Relaxed structures: Ag on ZnS(110)

The contact is strained to fit the semiconductor's face, in one or more orientations, and the learned potential PET-MAD chose the terminations. DFT then relaxed each cell, with the semiconductor's middle held.

A periodic cell with two interfaces (Ag67S56Zn55), relaxed in r2SCAN:
178
Lattice="7.6198 0 0 0 10.776 0 2.1501 3.2906 41.2434" pbc="T T T"
Zn 1.905 2.694 0
Zn 5.715 2.694 0
S 0 4.041 0
S 3.81 4.041 0
Zn 1.905 8.082 0
Zn 5.715 8.082 0
S 0 9.429 0
S 3.81 9.429 0
S 1.905 1.347 1.905
S 5.715 1.347 1.905
Zn 3.81 5.388 1.905
Zn 7.62 5.388 1.905
S 1.905 6.735 1.905
S 5.715 6.735 1.905
Zn 3.81 10.776 1.905
Zn 7.62 10.776 1.905
Zn 1.905 2.694 3.81
Zn 5.715 2.694 3.81
S 3.81 4.041 3.81
S 7.62 4.041 3.81
Zn 1.905 8.082 3.81
Zn 5.715 8.082 3.81
S 3.81 9.429 3.81
S 7.62 9.429 3.81
S 1.902 1.351 5.724
S 5.712 1.351 5.725
Zn 3.812 5.395 5.709
Zn 7.615 5.388 5.719
S 1.902 6.737 5.714
S 5.715 6.745 5.728
Zn 3.807 10.78 5.717
Zn 7.617 10.783 5.709
Zn 1.896 2.689 7.647
Zn 5.711 2.694 7.643
S 3.804 4.028 7.596
S 7.612 4.036 7.622
Zn 1.897 8.1 7.607
Zn 5.716 8.103 7.641
S 3.806 9.444 7.631
S 7.618 9.453 7.619
Zn 3.81 5.385 9.476
Zn 7.586 5.38 9.534
S 1.891 6.703 9.487
S 5.695 6.733 9.534
Zn 3.818 10.802 9.537
Zn 7.616 10.822 9.522
S 1.912 1.371 9.582
S 5.711 1.377 9.584
Zn 1.884 8.221 11.194
S 7.56 9.396 11.334
S 3.832 4.149 11.419
S 7.632 4.093 11.45
S 3.782 9.471 11.44
Zn 5.698 2.705 11.51
Zn 1.931 2.758 11.472
Zn 5.682 7.987 11.498
Ag 4.122 5.803 13.62
Ag 2.806 10.72 13.708
Ag 8.328 1.837 13.789
Ag 3.404 2.778 13.819
Ag 1.309 4.853 13.785
Ag 6.823 6.775 13.755
Ag 7.605 9.757 13.846
Ag 5.572 11.751 13.751
Ag 6.194 3.799 13.922
Ag 1.983 7.676 13.891
Ag 4.776 8.663 13.914
Ag 2.352 1.531 16.13
Ag 3.048 4.509 16.081
Ag 5.787 5.466 16.138
Ag 1.695 9.427 16.122
Ag 4.441 10.376 16.129
Ag 5.108 2.535 16.167
Ag 7.914 3.517 16.169
Ag 0.915 6.408 16.158
Ag 3.716 7.393 16.17
Ag 6.537 8.441 16.154
Ag 7.191 11.34 16.155
Ag 6.825 2.207 18.477
Ag 1.982 3.191 18.473
Ag 4.723 4.17 18.499
Ag 7.497 5.146 18.515
Ag 2.656 6.125 18.484
Ag 5.449 7.119 18.471
Ag 8.221 8.096 18.459
Ag 3.359 9.065 18.488
Ag 6.122 10.051 18.521
Ag 1.288 11.039 18.494
Ag 4.052 12.012 18.475
Ag 8.519 1.904 20.832
Ag 6.418 3.826 20.829
Ag 1.586 4.842 20.816
Ag 4.363 5.837 20.818
Ag 7.139 6.813 20.838
Ag 2.266 7.772 20.845
Ag 5.041 8.748 20.841
Ag 7.834 9.739 20.822
Ag 2.984 10.72 20.837
Ag 5.742 11.701 20.84
Ag 3.648 2.857 20.855
Ag 3.304 4.543 23.146
Ag 6.083 5.477 23.136
Ag 6.783 8.455 23.149
Ag 5.348 2.508 23.193
Ag 8.148 3.539 23.154
Ag 1.219 6.461 23.194
Ag 3.979 7.44 23.162
Ag 1.915 9.426 23.204
Ag 4.689 10.402 23.207
Ag 7.479 11.39 23.156
Ag 2.616 12.317 23.208
Ag 2.214 3.205 25.429
Ag 5.003 4.176 25.421
Ag 5.726 7.118 25.411
Ag 6.428 10.101 25.422
Ag 7.043 2.244 25.529
Ag 7.804 5.221 25.498
Ag 3.601 9.007 25.493
Ag 2.972 6.182 25.576
Ag 8.476 8.065 25.55
Ag 1.579 11.171 25.56
Ag 4.347 12.089 25.703
Zn 5.88 3.256 27.844
Ag 5.985 8.659 27.764
S 4.029 10.313 27.785
S 7.989 10.253 27.753
S 3.989 4.705 27.894
S 7.798 4.619 27.98
Zn 2.208 8.915 28.003
Zn 2.113 3.459 28.217
S 2.154 7.378 29.739
Zn 4.066 6.022 29.824
Zn 7.852 6.029 29.826
S 5.956 7.308 29.827
Zn 4.063 11.387 29.827
Zn 7.832 11.385 29.766
S 5.942 12.741 29.782
S 2.138 12.707 29.889
Zn 5.962 3.323 31.692
S 4.042 4.649 31.72
S 7.875 4.657 31.73
Zn 2.137 8.69 31.687
Zn 5.955 8.664 31.693
S 4.053 10.021 31.708
S 7.848 10.032 31.68
Zn 2.144 3.306 31.773
Zn 4.054 5.998 33.621
Zn 7.859 5.998 33.631
S 2.146 7.344 33.604
S 5.957 7.342 33.628
Zn 4.059 11.371 33.613
Zn 7.855 11.367 33.599
S 2.147 12.707 33.644
S 5.958 12.728 33.599
Zn 2.149 3.295 35.533
Zn 5.958 3.288 35.517
S 4.054 4.64 35.526
S 7.863 4.639 35.531
Zn 2.148 8.682 35.519
Zn 5.959 8.683 35.529
S 4.055 10.029 35.527
S 7.862 10.031 35.521
Zn 4.055 5.985 37.433
Zn 7.865 5.985 37.433
S 2.15 7.332 37.433
S 5.96 7.332 37.433
Zn 4.055 11.373 37.433
Zn 7.865 11.373 37.433
S 2.15 12.72 37.433
S 5.96 12.72 37.433
Zn 2.15 3.291 39.338
Zn 5.96 3.291 39.338
S 4.055 4.638 39.338
S 7.865 4.638 39.338
Zn 2.15 8.679 39.338
Zn 5.96 8.679 39.338
S 4.055 10.026 39.338
S 7.865 10.026 39.338

A periodic cell with two interfaces (Ag86S70Zn67), relaxed in r2SCAN:
223
Lattice="3.8099 5.388 0 -11.4297 10.776 0 2.3911 -4.3858 41.5075" pbc="T T T"
Zn -1.905 2.694 0
Zn 1.905 2.694 0
S -3.81 4.041 0
S 0 4.041 0
Zn -5.715 8.082 0
Zn -1.905 8.082 0
S -7.62 9.429 0
S -3.81 9.429 0
Zn -5.715 13.47 0
S -7.62 14.817 0
Zn 0 0 1.905
Zn -3.81 5.388 1.905
Zn 0 5.388 1.905
S -5.715 6.735 1.905
S -1.905 6.735 1.905
S 1.905 6.735 1.905
Zn -7.62 10.776 1.905
Zn -3.81 10.776 1.905
S -9.525 12.123 1.905
S -5.715 12.123 1.905
Zn -1.905 2.694 3.81
Zn 1.905 2.694 3.81
S -3.81 4.041 3.81
S 0 4.041 3.81
Zn -5.715 8.082 3.81
Zn -1.905 8.082 3.81
S -7.62 9.429 3.81
S -3.81 9.429 3.81
Zn -5.715 13.47 3.81
S -7.62 14.817 3.81
Zn 0.002 0.002 5.701
Zn -3.827 5.392 5.71
Zn -0.002 5.397 5.706
S -5.723 6.742 5.722
S -1.912 6.731 5.71
S 1.909 6.739 5.723
Zn -7.608 10.764 5.73
Zn -3.808 10.768 5.728
S -9.52 12.114 5.702
S -5.711 12.127 5.73
Zn -1.91 2.71 7.62
Zn 1.899 2.708 7.575
S -3.815 4.038 7.611
S 3.813 4.031 7.593
S -0.001 4.055 7.619
Zn -1.919 8.093 7.597
S -3.821 9.428 7.64
Zn -5.698 13.465 7.646
Zn -5.716 8.065 7.66
S -7.614 9.44 7.657
Zn -0.015 0.013 9.467
S 1.882 1.339 9.467
S -1.899 1.359 9.541
Zn -3.856 5.413 9.504
Zn 0.012 5.409 9.517
S -5.725 6.732 9.539
S -1.915 6.718 9.508
Zn -7.601 10.79 9.564
Zn -3.788 10.769 9.564
S -5.692 12.131 9.573
Zn 1.871 2.84 11.171
Zn -1.948 8.271 11.174
S 3.78 4.043 11.335
Zn -1.895 2.746 11.401
S -3.794 4.058 11.404
Zn -5.679 13.608 11.356
S -0.013 4.126 11.47
S -3.739 9.587 11.557
S -7.794 9.746 11.612
Ag -5.809 7.85 11.781
Ag -6.517 5.602 13.593
Ag -9.072 11.042 13.623
Ag -0.191 5.596 13.701
Ag -3.962 6.865 13.729
Ag -1.475 1.514 13.794
Ag 1.061 2.807 13.823
Ag -2.73 4.177 13.811
Ag 3.587 4.252 13.839
Ag -7.85 8.161 13.764
Ag -1.459 8.171 13.846
Ag -5.307 9.661 13.797
Ag -6.546 12.339 13.75
Ag -5.902 7.556 15.703
Ag 0.473 0.801 15.796
Ag 2.973 2.178 15.79
Ag -0.844 3.55 15.823
Ag -4.684 4.897 15.765
Ag 1.688 4.877 15.819
Ag -2.103 6.196 15.772
Ag 0.451 7.545 15.821
Ag -9.711 8.943 15.786
Ag -3.379 8.943 15.771
Ag -7.208 10.279 15.776
Ag -4.64 11.604 15.753
Ag -2.775 4.222 17.832
Ag 3.62 4.193 17.841
Ag -6.562 5.566 17.813
Ag -4.02 6.903 17.811
Ag -7.799 8.225 17.801
Ag -1.484 8.251 17.814
Ag -5.281 9.585 17.794
Ag -6.542 12.281 17.829
Ag 2.364 0.15 17.863
Ag -1.461 1.504 17.86
Ag 1.06 2.855 17.85
Ag -0.214 5.557 17.853
Ag 0.441 0.832 19.875
Ag -3.409 2.206 19.868
Ag 2.986 2.176 19.861
Ag -0.869 3.547 19.875
Ag -4.676 4.884 19.874
Ag 1.696 4.883 19.872
Ag -2.133 6.239 19.866
Ag -5.903 7.562 19.861
Ag -9.691 8.897 19.86
Ag -3.378 8.915 19.858
Ag -7.149 10.231 19.872
Ag -4.63 11.598 19.868
Ag 2.372 0.14 21.882
Ag -1.5 1.527 21.883
Ag 1.052 2.867 21.874
Ag -2.788 4.24 21.912
Ag 3.624 4.195 21.861
Ag -6.55 5.544 21.925
Ag -0.225 5.566 21.9
Ag -4.013 6.891 21.937
Ag -7.787 8.211 21.919
Ag -1.5 8.25 21.942
Ag -5.252 9.557 21.919
Ag -6.526 12.259 21.884
Ag 1.704 -1.885 23.888
Ag 0.432 0.843 23.874
Ag -3.414 2.22 23.942
Ag 2.975 2.198 23.884
Ag -0.873 3.547 23.914
Ag 1.722 4.863 23.908
Ag -7.122 10.216 23.934
Ag -4.683 4.897 24.04
Ag -2.131 6.217 24.033
Ag -5.902 7.519 24.042
Ag -3.393 8.911 23.986
Ag -4.602 11.574 24.005
Ag -1.44 1.436 25.85
Ag 2.307 0.192 25.852
Ag 1.08 2.918 25.876
Ag -0.152 5.524 25.934
Ag -7.93 8.394 25.949
Ag -6.553 12.177 25.88
Ag -0.166 -1.171 25.984
Ag -1.438 8.315 25.992
Ag -2.652 4.197 26.115
Ag -4.032 6.728 26.088
Ag -5.326 9.567 26.105
Ag -6.598 5.541 26.197
S -3.431 8.645 27.682
S -3.307 2.486 28.05
Ag -1.893 6.415 28.012
S -7.077 7.606 28.136
S 4.204 2.508 28.195
S 0.468 2.379 28.29
Zn 2.374 1.146 28.452
Zn -5.27 12.078 28.53
Zn -1.501 1.246 28.575
S -5.175 5.172 29.928
Zn -7.09 8.974 30.011
Zn -3.231 9.264 29.97
S 2.433 -0.39 30.119
Zn -3.413 3.756 30.075
S -1.478 5.07 30.063
S -5.292 10.444 30.109
Zn 0.481 -1.627 30.176
Zn 0.394 3.776 30.159
S 2.357 5.044 30.172
Zn -5.189 6.355 31.865
Zn -1.464 6.424 31.938
S -3.334 7.81 31.86
Zn 2.39 1.007 32.021
S -3.345 2.358 31.97
S 0.482 2.353 32.015
S 4.287 2.36 32.019
S -7.13 7.713 31.974
Zn -5.231 11.775 32.024
Zn -1.449 1.047 32.072
Zn -3.3 9.081 33.814
Zn 0.48 -1.68 33.923
S 2.395 -0.354 33.903
S -1.428 -0.344 33.927
Zn -3.342 3.714 33.866
Zn 0.458 3.72 33.908
S -5.226 5.073 33.853
S -1.437 5.067 33.869
Zn -7.124 9.061 33.869
S -5.229 10.418 33.9
Zn -1.434 1.023 35.811
Zn 2.388 1.006 35.796
S 4.299 2.342 35.805
S -3.333 2.363 35.787
S 0.482 2.353 35.8
Zn -5.219 6.387 35.771
Zn -1.43 6.397 35.783
S -7.132 7.735 35.795
S -3.324 7.757 35.766
Zn -5.218 11.772 35.791
Zn 0.486 -1.692 37.698
S -1.419 -0.345 37.698
S 2.391 -0.345 37.698
Zn -3.324 3.696 37.698
Zn 0.486 3.696 37.698
S -5.229 5.043 37.698
S -1.419 5.043 37.698
Zn -7.134 9.084 37.698
Zn -3.324 9.084 37.698
S -5.229 10.431 37.698
Zn -1.419 1.002 39.603
Zn 2.391 1.002 39.603
S -3.324 2.349 39.603
S 0.486 2.349 39.603
S 4.296 2.349 39.603
Zn -5.229 6.39 39.603
Zn -1.419 6.39 39.603
S -7.134 7.737 39.603
S -3.324 7.737 39.603
Zn -5.229 11.778 39.603

A periodic cell with two interfaces (Ag86S70Zn67), relaxed in r2SCAN:
223
Lattice="-7.6198 5.388 0 -3.8099 -10.776 0 -2.0564 -1.7449 41.5382" pbc="T T T"
Zn -5.715 -8.082 0
S -7.62 -6.735 0
S -3.81 -6.735 0
Zn -9.525 -2.694 0
Zn -5.715 -2.694 0
Zn -1.905 -2.694 0
S -7.62 -1.347 0
S -3.81 -1.347 0
Zn -5.715 2.694 0
S -7.62 4.041 0
S -5.715 -9.429 1.905
Zn -11.43 -5.388 1.905
Zn -7.62 -5.388 1.905
Zn -3.81 -5.388 1.905
S -9.525 -4.041 1.905
S -5.715 -4.041 1.905
S -1.905 -4.041 1.905
Zn -7.62 0 1.905
Zn -3.81 0 1.905
S -5.715 1.347 1.905
Zn -5.715 -8.082 3.81
S -7.62 -6.735 3.81
S -3.81 -6.735 3.81
Zn -9.525 -2.694 3.81
Zn -5.715 -2.694 3.81
Zn -1.905 -2.694 3.81
S -7.62 -1.347 3.81
S -3.81 -1.347 3.81
Zn -5.715 2.694 3.81
S -7.62 4.041 3.81
S -5.712 -9.402 5.732
Zn -11.446 -5.387 5.731
Zn -3.805 -5.408 5.732
S -9.517 -4.061 5.696
S -5.712 -4.067 5.688
S -1.897 -4.063 5.69
Zn -7.591 0.011 5.702
Zn -3.801 0.034 5.693
S -5.707 1.381 5.732
Zn -7.617 -5.419 5.756
Zn -5.691 -2.691 7.549
S -3.796 -6.762 7.626
Zn -9.513 -2.707 7.582
Zn -1.88 -2.686 7.554
S -7.6 -1.353 7.588
S -3.789 -1.359 7.559
S -7.63 4.07 7.65
Zn -5.713 -8.135 7.729
S -7.594 -6.708 7.708
Zn -5.706 2.749 7.658
S -5.639 -4.082 9.435
Zn -7.528 0.095 9.429
Zn -3.743 0.112 9.352
S -9.55 -4.08 9.476
S -1.889 -4.069 9.461
S -5.655 1.393 9.527
Zn -3.77 -5.472 9.562
Zn -7.6 -5.362 9.635
Zn -11.553 -5.331 9.598
S -5.745 -9.324 9.676
Zn -1.83 -2.438 11.031
Zn -9.535 -2.491 11.081
Zn -5.64 -2.519 11.054
S -7.567 -1.344 11.26
S -3.763 -1.247 11.351
S -7.541 4.047 11.467
S -3.767 -6.682 11.557
Ag -4.651 2.377 11.608
S -7.471 -5.906 11.903
Ag -6.349 -7.724 13.467
Ag -5.506 -4.913 13.477
Ag -8.373 -3.994 13.53
Ag -3.652 0.445 13.517
Ag -4.618 -11.056 13.575
Ag -3.519 -8.468 13.569
Ag -9.434 -6.677 13.571
Ag -2.601 -5.644 13.574
Ag -6.446 1.358 13.619
Ag -1.606 -3.061 13.722
Ag -4.491 -2.317 13.669
Ag -7.336 -1.317 13.74
Ag -8.317 -8.507 15.526
Ag -5.496 -9.366 15.579
Ag -4.559 -6.69 15.602
Ag -7.38 -5.838 15.605
Ag -10.24 -4.865 15.603
Ag -3.576 -4.022 15.646
Ag -6.4 -3.167 15.61
Ag -9.285 -2.216 15.595
Ag -7.348 3.211 15.649
Ag -2.619 -1.275 15.661
Ag -5.45 -0.434 15.661
Ag -8.335 0.489 15.66
Ag -9.263 -6.713 17.634
Ag -6.427 -7.618 17.667
Ag -12.132 -5.781 17.667
Ag -5.469 -4.915 17.681
Ag -8.32 -4.011 17.659
Ag -11.193 -3.096 17.67
Ag -4.498 -2.229 17.703
Ag -7.366 -1.327 17.664
Ag -10.231 -0.427 17.656
Ag -3.582 0.504 17.674
Ag -6.418 1.386 17.675
Ag -9.269 2.285 17.692
Ag -5.454 -9.405 19.733
Ag -8.326 -8.498 19.723
Ag -4.517 -6.706 19.734
Ag -7.371 -5.807 19.719
Ag -10.212 -4.916 19.709
Ag -3.541 -4.027 19.734
Ag -6.427 -3.11 19.716
Ag -9.271 -2.216 19.715
Ag -2.615 -1.305 19.727
Ag -5.469 -0.42 19.728
Ag -8.311 0.465 19.726
Ag -7.372 3.181 19.712
Ag -6.422 -7.611 21.777
Ag -9.264 -6.714 21.777
Ag -12.111 -5.821 21.785
Ag -5.469 -4.891 21.763
Ag -8.323 -4.007 21.784
Ag -11.163 -3.128 21.777
Ag -4.508 -2.207 21.77
Ag -7.362 -1.347 21.798
Ag -10.205 -0.447 21.794
Ag -3.578 0.484 21.774
Ag -6.436 1.367 21.764
Ag -9.263 2.273 21.774
Ag -5.451 -9.411 23.816
Ag -8.349 -8.544 23.816
Ag -4.52 -6.689 23.796
Ag -7.359 -5.783 23.836
Ag -3.561 -3.989 23.799
Ag -2.625 -1.287 23.823
Ag -8.312 0.448 23.834
Ag -7.354 3.122 23.843
Ag -10.204 -4.937 23.85
Ag -6.382 -3.145 23.868
Ag -9.254 -2.276 23.893
Ag -5.487 -0.425 23.866
Ag -10.233 -0.385 25.749
Ag -6.363 -7.611 25.768
Ag -9.232 -6.828 25.799
Ag -12.144 -5.821 25.788
Ag -7.411 -10.177 25.873
Ag -5.456 -4.838 25.929
Ag -11.206 -3.13 25.864
Ag -4.465 -2.208 25.89
Ag -7.313 -1.485 25.854
Ag -9.328 2.308 25.857
Ag -8.372 -4.075 26.008
Ag -6.521 1.381 26.008
Ag -9.447 -1.994 27.812
S -4.024 -5.669 28.048
S -7.58 -0.076 28.048
S -7.809 -5.714 28.164
Zn -2.009 -1.749 28.217
S -3.87 -0.378 28.221
Zn -5.851 -6.973 28.346
S -11.573 -5.765 28.28
Zn -5.856 -1.522 28.382
Zn -9.681 -6.984 28.516
Zn -3.962 -4.451 30.004
Zn -7.724 -9.829 30.131
S -5.855 -8.456 30.102
Zn -11.548 -4.382 30.146
Zn -7.811 -4.404 30.124
S -9.669 -3.068 30.079
S -5.877 -3.08 30.069
Zn -7.762 0.951 30.114
S -9.67 2.267 30.083
S -9.637 -8.504 30.188
Zn -5.852 -7.11 32.025
S -11.578 -5.783 32.022
S -7.756 -5.77 32.019
S -3.958 -5.761 31.962
Zn -5.859 -1.752 32.002
Zn -2.041 -1.76 31.993
Zn -9.681 -1.742 31.968
S -7.762 -0.404 31.998
S -3.944 -0.411 32.017
Zn -9.66 -7.107 32.07
Zn -7.759 -9.831 33.921
S -9.668 -8.488 33.937
S -5.861 -8.475 33.913
Zn -11.573 -4.434 33.925
Zn -7.774 -4.419 33.921
Zn -3.955 -4.444 33.891
S -9.678 -3.076 33.903
S -5.858 -3.089 33.91
Zn -7.766 0.94 33.911
S -9.667 2.289 33.906
Zn -9.672 -7.128 35.833
Zn -5.864 -7.129 35.825
S -11.579 -5.786 35.824
S -7.77 -5.779 35.819
S -3.96 -5.779 35.811
Zn -2.051 -1.753 35.817
Zn -9.678 -1.745 35.82
Zn -5.862 -1.746 35.822
S -7.768 -0.4 35.82
S -3.954 -0.401 35.824
Zn -7.771 -9.827 37.728
S -9.676 -8.48 37.728
S -5.866 -8.48 37.728
Zn -11.581 -4.439 37.728
Zn -7.771 -4.439 37.728
Zn -3.961 -4.439 37.728
S -9.676 -3.092 37.728
S -5.866 -3.092 37.728
Zn -7.771 0.949 37.728
S -9.676 2.296 37.728
Zn -9.676 -7.133 39.633
Zn -5.866 -7.133 39.633
S -11.581 -5.786 39.633
S -7.771 -5.786 39.633
S -3.961 -5.786 39.633
Zn -9.676 -1.745 39.633
Zn -5.866 -1.745 39.633
Zn -2.056 -1.745 39.633
S -7.771 -0.398 39.633
S -3.961 -0.398 39.633

A periodic cell with two interfaces (Ag55S51Zn48), relaxed in r2SCAN:
154
Lattice="3.8099 5.388 0 -11.4297 5.388 0 -3.1135 -1.6882 35.8951" pbc="T T T"
Zn -5.715 2.694 0
Zn -1.905 2.694 0
Zn 1.905 2.694 0
S -7.62 4.041 0
S -3.81 4.041 0
S 0 4.041 0
Zn -5.715 8.082 0
S -7.62 9.429 0
S -1.905 1.347 1.905
Zn -11.43 5.388 1.905
Zn -7.62 5.388 1.905
Zn -3.81 5.388 1.905
Zn 0 5.388 1.905
S -9.525 6.735 1.905
S -5.715 6.735 1.905
S -1.905 6.735 1.905
Zn -5.715 2.694 3.81
Zn -1.905 2.694 3.81
S -7.62 4.041 3.81
S -3.81 4.041 3.81
S 0 4.041 3.81
Zn -9.525 8.082 3.81
Zn -5.715 8.082 3.81
S -7.62 9.429 3.81
S -1.911 1.359 5.72
Zn -11.432 5.403 5.702
Zn -7.626 5.402 5.712
Zn -3.799 5.395 5.692
Zn 0.006 5.389 5.707
S -9.524 6.744 5.719
S -5.706 6.741 5.718
S -1.902 6.749 5.738
S -3.812 4.012 7.604
S 0.018 4.017 7.577
S -7.609 4.083 7.635
Zn -5.72 8.156 7.576
S -7.631 9.444 7.595
Zn -5.755 2.696 7.679
Zn -1.871 2.683 7.658
Zn -9.502 8.051 7.68
Zn -3.731 5.665 9.13
Zn -0.015 5.446 9.383
Zn -11.417 5.491 9.433
S -5.68 6.805 9.516
S -1.919 1.383 9.562
Zn -7.607 5.409 9.583
S -9.49 6.738 9.572
S -1.878 6.816 9.626
Zn -5.513 8.388 11.247
S -0.06 4.28 11.397
S -7.527 9.494 11.36
S -7.38 4.157 11.531
Ag -9.555 7.884 11.882
Ag -2.823 3.727 11.986
Ag -3.481 6.485 11.965
Ag -2.308 0.947 12.108
Ag -5.413 3.017 13.076
Ag -6.077 5.735 13.168
Ag -1.058 5.681 13.308
Ag -0.517 2.86 13.449
Ag -11.155 5.673 13.35
Ag -6.973 8.272 13.539
Ag -3.623 4.916 14.424
Ag -3.061 2.186 14.528
Ag -8.662 4.923 14.485
Ag -4.317 7.595 14.463
Ag 1.475 4.872 14.595
Ag -9.44 7.547 14.701
Ag -5.615 1.47 15.72
Ag -6.192 4.144 15.717
Ag -0.564 1.437 15.853
Ag -1.143 4.166 15.867
Ag -6.86 6.823 15.862
Ag -11.3 4.147 15.957
Ag -8.754 3.424 17.043
Ag -3.71 3.413 17.03
Ag -4.323 6.095 17.041
Ag -3.113 0.711 17.13
Ag 1.351 3.421 17.185
Ag -9.456 6.096 17.191
Ag -6.255 2.651 18.267
Ag -6.909 5.367 18.294
Ag -1.839 5.366 18.341
Ag -1.22 2.649 18.371
Ag -12.026 5.358 18.418
Ag -7.596 8.04 18.489
Ag -4.398 4.603 19.561
Ag -5.05 7.311 19.568
Ag -3.775 1.932 19.652
Ag -9.544 4.606 19.685
Ag 0.694 4.628 19.712
Ag -10.166 7.321 19.722
Ag -6.989 3.831 20.7
Ag -1.866 3.852 20.819
Ag -2.568 6.544 20.935
Ag -1.297 1.174 21.009
Ag -7.7 6.544 21.023
Ag -12.102 3.911 21.084
Ag -5.134 5.799 22.011
Ag -9.599 3.105 22.125
Ag -4.626 3.126 22.14
Ag -3.904 0.431 22.195
Ag 0.628 3.211 22.201
Ag -10.166 5.806 22.267
Ag -7.495 4.709 23.223
Ag -2.679 4.885 23.225
Ag -1.34 0.527 23.737
S -3.123 2.482 24.335
S -6.983 2.495 24.536
S -10.784 7.625 24.466
S -6.858 7.86 24.461
Zn -5.025 1.263 24.63
Zn -5.026 6.484 24.628
Zn -8.777 6.626 24.64
Zn 0.728 3.668 26.325
S -12.674 5.035 26.252
S -1.196 5.055 26.331
Zn -3.098 3.677 26.351
Zn -10.757 3.788 26.387
S -5.002 5.042 26.42
S -8.811 5.097 26.411
Zn -6.933 3.735 26.49
Zn -1.214 0.944 28.168
Zn -5.003 0.993 28.272
S -6.909 2.344 28.331
S -3.103 2.341 28.254
Zn -5.023 6.421 28.311
Zn -8.832 6.453 28.309
S -10.767 7.735 28.261
S -6.911 7.775 28.279
Zn -10.744 3.72 30.188
Zn -6.923 3.719 30.207
Zn -3.105 3.684 30.166
Zn 0.698 3.688 30.165
S -5.009 5.044 30.189
S -1.207 5.043 30.177
S -12.65 5.058 30.157
S -8.826 5.06 30.184
Zn -5.018 1.006 32.085
Zn -1.209 1.006 32.085
S -10.733 2.353 32.085
S -6.923 2.353 32.085
S -3.114 2.353 32.085
Zn -8.828 6.394 32.085
Zn -5.018 6.394 32.085
S -10.733 7.741 32.085
S -5.018 -0.341 33.99
Zn -10.733 3.7 33.99
Zn -6.923 3.7 33.99
Zn -3.114 3.7 33.99
Zn 0.696 3.7 33.99
S -12.638 5.047 33.99
S -8.828 5.047 33.99
S -5.018 5.047 33.99
